Relaxed structures: F-43m CdSe(100) on Cmcm SnSe(010)

2 cells of CdSe(100) on 2 of SnSe(010), with [001] along [101]; the film is strained by −1.5% and −2.1% in the plane and +2.7% along its normal. The learned potential PET-MAD placed the film on the substrate, for up to three pairs of terminations. DFT then relaxed up to 6 Å on each side of the interface, with the rest of the substrate held and the rest of the film rigid, and the same atoms of each slab alone.

The interface (16 Cd, 32 Se and 16 Sn atoms), relaxed in r2SCAN+rVV10:
64
Lattice="4.2284 4.2553 0 -4.2284 4.2553 0 0 0 60.48" pbc="T T F"
Sn -3.308 4.089 7.244
Sn 0.921 4.089 7.244
Se -1.036 2.057 7.49
Se -1.036 6.312 7.49
Se -3.156 4.179 9.944
Se 1.073 4.179 9.944
Sn -1.209 1.939 10.193
Sn -1.209 6.195 10.193
Sn 1.057 2.128 13.181
Sn 1.057 6.383 13.181
Se -1.057 4.255 13.427
Se 3.171 4.255 13.427
Se 1.057 2.128 15.887
Se 1.057 6.383 15.887
Sn -1.057 4.255 16.133
Sn 3.171 4.255 16.133
Sn -3.171 4.255 19.049
Sn 1.057 4.255 19.049
Se -1.057 2.128 19.296
Se -1.057 6.383 19.296
Se -3.171 4.255 21.755
Se 1.057 4.255 21.755
Sn -1.057 2.128 22.002
Sn -1.057 6.383 22.002
Sn 0.749 2.281 24.933
Sn 0.91 6.619 24.951
Se -1.165 4.263 25.228
Se 3.151 4.335 25.213
Se 0.975 6.379 27.64
Se 1.058 2.197 27.715
Sn 2.975 4.432 27.942
Sn -1.119 4.505 27.974
Cd 0.746 1.977 30.551
Se -1.688 1.917 31.071
Se -1.043 6.167 31.076
Cd -1.376 4.048 32.664
Cd 2.868 4.055 32.659
Se -3.483 4.036 34.245
Se 0.748 4.011 34.236
Cd 0.749 1.896 35.795
Cd 0.749 6.151 35.795
Se -1.365 1.897 37.373
Se -1.365 6.152 37.373
Cd -1.365 4.023 38.934
Cd 2.863 4.023 38.934
Se -3.48 4.024 40.512
Se 0.749 4.024 40.512
Cd 0.749 1.896 42.072
Cd 0.749 6.151 42.072
Se -1.365 1.897 43.651
Se -1.365 6.152 43.651
Cd -1.365 4.023 45.211
Cd 2.863 4.023 45.211
Se -3.48 4.024 46.789
Se 0.749 4.024 46.789
Cd 0.749 1.896 48.35
Cd 0.749 6.151 48.35
Se -1.378 1.9 49.92
Se -1.354 6.155 49.917
Cd -1.357 4.029 51.497
Cd 2.863 4.025 51.493
Se 0.754 3.721 53.106
Se -3.478 4.351 53.094
Cd 0.743 6.165 53.236

The strained slab of F-43m CdSe(100) alone (16 Cd and 16 Se atoms), relaxed in r2SCAN+rVV10:
32
Lattice="4.2284 4.2553 0 -4.2284 4.2553 0 0 0 35.84" pbc="T T F"
Cd 0.741 1.883 6.759
Se -1.698 1.886 6.906
Se -1.047 6.14 6.902
Cd -1.37 4.014 8.498
Cd 2.858 4.012 8.495
Se -3.486 4.027 10.09
Se 0.744 4.001 10.091
Cd 0.75 1.886 11.64
Cd 0.75 6.141 11.64
Se -1.364 1.887 13.218
Se -1.364 6.142 13.218
Cd -1.364 4.014 14.779
Cd 2.864 4.014 14.779
Se -3.478 4.015 16.357
Se 0.75 4.015 16.357
Cd 0.75 1.886 17.917
Cd 0.75 6.141 17.917
Se -1.364 1.887 19.496
Se -1.364 6.142 19.496
Cd -1.364 4.014 21.056
Cd 2.864 4.014 21.056
Se -3.478 4.015 22.634
Se 0.75 4.015 22.634
Cd 0.75 1.886 24.195
Cd 0.75 6.141 24.195
Se -1.377 1.891 25.765
Se -1.352 6.145 25.762
Cd -1.355 4.02 27.342
Cd 2.865 4.016 27.338
Se -3.477 4.342 28.939
Se 0.756 3.711 28.951
Cd 0.745 6.155 29.081

The interface (16 Cd, 32 Se and 16 Sn atoms), relaxed in r2SCAN+rVV10:
64
Lattice="4.2284 4.2553 0 -4.2284 4.2553 0 0 0 64" pbc="T T F"
Sn -3.308 4.089 7.481
Sn 0.921 4.089 7.481
Se -1.036 2.057 7.727
Se -1.036 6.312 7.727
Se -3.156 4.179 10.182
Se 1.073 4.179 10.182
Sn -1.209 1.939 10.43
Sn -1.209 6.195 10.43
Sn 1.057 2.128 13.418
Sn 1.057 6.383 13.418
Se -1.057 4.255 13.664
Se 3.171 4.255 13.664
Se 1.057 2.128 16.124
Se 1.057 6.383 16.124
Sn -1.057 4.255 16.37
Sn 3.171 4.255 16.37
Sn -3.171 4.255 19.287
Sn 1.057 4.255 19.287
Se -1.057 2.128 19.533
Se -1.057 6.383 19.533
Se -3.171 4.255 21.993
Se 1.057 4.255 21.993
Sn -1.057 2.128 22.239
Sn -1.057 6.383 22.239
Sn 0.995 2.064 25.241
Sn 0.988 6.433 25.245
Se -1.139 4.255 25.37
Se 3.149 4.252 25.387
Se 0.998 2.188 27.949
Se 1.001 6.314 27.952
Sn -1.018 4.246 28.102
Sn 2.997 4.252 28.12
Se 0.945 4.246 30.934
Cd 0.94 2.586 32.812
Cd 0.94 5.907 32.811
Se -1.176 2.12 34.306
Se -1.175 6.374 34.306
Cd -1.196 4.247 35.896
Cd 3.065 4.247 35.896
Se -3.294 4.246 37.454
Se 0.934 4.246 37.454
Cd 0.934 2.117 39.015
Cd 0.934 6.373 39.015
Se -1.18 2.118 40.593
Se -1.18 6.373 40.593
Cd -1.18 4.245 42.153
Cd 3.049 4.245 42.153
Se -3.294 4.246 43.731
Se 0.934 4.246 43.731
Cd 0.934 2.117 45.292
Cd 0.934 6.373 45.292
Se -1.18 2.118 46.87
Se -1.18 6.373 46.87
Cd -1.18 4.245 48.43
Cd 3.049 4.245 48.43
Se -3.294 4.246 50.009
Se 0.934 4.246 50.009
Cd 0.94 2.137 51.563
Cd 0.945 6.353 51.564
Se -1.173 6.382 53.149
Se -1.172 2.125 53.155
Cd -1.659 4.258 54.645
Cd 3.547 4.252 54.647
Se -3.284 4.235 56.539

The strained slab of F-43m CdSe(100) alone (16 Cd and 16 Se atoms), relaxed in r2SCAN+rVV10:
32
Lattice="4.2284 4.2553 0 -4.2284 4.2553 0 0 0 40.32" pbc="T T F"
Se 0.906 4.239 7.347
Cd 0.922 2.616 9.241
Cd 0.929 5.877 9.228
Se -1.196 2.121 10.747
Se -1.188 6.376 10.74
Cd 3.063 4.247 12.315
Cd -1.206 4.252 12.317
Se -3.302 4.245 13.888
Se 0.926 4.245 13.888
Cd 0.927 2.117 15.449
Cd 0.927 6.372 15.449
Se -1.188 2.118 17.027
Se -1.188 6.373 17.027
Cd -1.188 4.244 18.587
Cd 3.041 4.244 18.587
Se -3.302 4.245 20.165
Se 0.926 4.245 20.165
Cd 0.927 2.117 21.726
Cd 0.927 6.372 21.726
Se -1.188 2.118 23.304
Se -1.188 6.373 23.304
Cd -1.188 4.244 24.864
Cd 3.041 4.244 24.864
Se -3.302 4.245 26.443
Se 0.926 4.245 26.443
Cd 0.932 2.137 27.997
Cd 0.938 6.352 27.998
Se -1.18 2.125 29.589
Se -1.181 6.381 29.583
Cd -1.667 4.258 31.079
Cd 3.539 4.251 31.081
Se -3.291 4.234 32.973
